Relaxed structures from a DFT study of one Al atom on free-standing monolayer 1H-MoS2 with one S vacancy in the upper face, at 4% biaxial tension

They can include metastable forms and reference structures, such as a clean host or a free molecule. Learned potentials proposed many of the starting structures, and made any amorphous part.

A slab (Mo27S53), relaxed in r2SCAN+rVV10:
80
Lattice="14.8468 8.5718 0 -14.8468 8.5718 0 0 0 17" pbc="T T F"
S -1.669 2.819 6.964
S 1.66 2.82 6.964
S -6.605 5.701 7
S -3.306 5.693 6.998
S -0.004 5.69 6.991
S 3.297 5.693 6.998
S 6.596 5.701 6.999
S -11.563 8.58 6.963
S -8.256 8.561 6.998
S -4.953 8.556 7.003
S -1.654 8.554 7
S 1.645 8.554 7
S 4.944 8.557 7.003
S 8.248 8.561 6.998
S 11.555 8.58 6.963
S -9.901 11.414 7
S -6.6 11.415 7
S -3.297 11.415 6.998
S -0.004 11.412 7.001
S 3.288 11.415 6.998
S 6.592 11.415 7
S 9.892 11.414 7
S -4.945 14.275 6.99
S -1.627 14.269 6.964
S 1.618 14.27 6.965
S 4.937 14.276 6.991
S -0.004 17.128 7
Mo -3.299 3.782 8.513
Mo -0.004 3.756 8.485
Mo 3.291 3.783 8.513
Mo -4.953 6.648 8.519
Mo -1.654 6.642 8.513
Mo 1.645 6.642 8.513
Mo 4.944 6.649 8.519
Mo -8.26 6.656 8.513
Mo 8.252 6.656 8.512
Mo -13.215 9.5 8.472
Mo -9.914 9.511 8.513
Mo -6.605 9.51 8.519
Mo -3.301 9.51 8.519
Mo -0.004 9.507 8.518
Mo 3.293 9.511 8.519
Mo 6.597 9.51 8.519
Mo 9.905 9.511 8.513
Mo 13.207 9.498 8.473
Mo -8.251 12.367 8.518
Mo -4.945 12.371 8.513
Mo -1.646 12.376 8.514
Mo 1.637 12.376 8.514
Mo 4.937 12.371 8.513
Mo 8.242 12.367 8.518
Mo -3.271 15.242 8.484
Mo -0.005 15.242 8.474
Mo 3.262 15.243 8.485
S -1.618 2.787 10.007
S 1.61 2.788 10.007
S -6.61 5.702 10.034
S -3.298 5.689 10.034
S -0.004 5.666 10.016
S 3.29 5.689 10.033
S 6.601 5.702 10.034
S -1.653 8.549 10.034
S 1.644 8.549 10.034
S -11.616 8.552 10.007
S -8.264 8.556 10.034
S -4.953 8.556 10.037
S 4.945 8.557 10.036
S 8.255 8.556 10.033
S 11.607 8.551 10.007
S -9.906 11.412 10.034
S -6.597 11.419 10.034
S -3.298 11.423 10.034
S -0.004 11.418 10.034
S 3.289 11.424 10.034
S 6.589 11.418 10.034
S 9.898 11.411 10.034
S -4.925 14.287 10.016
S -1.626 14.33 10.008
S 1.617 14.33 10.008
S 4.917 14.287 10.016
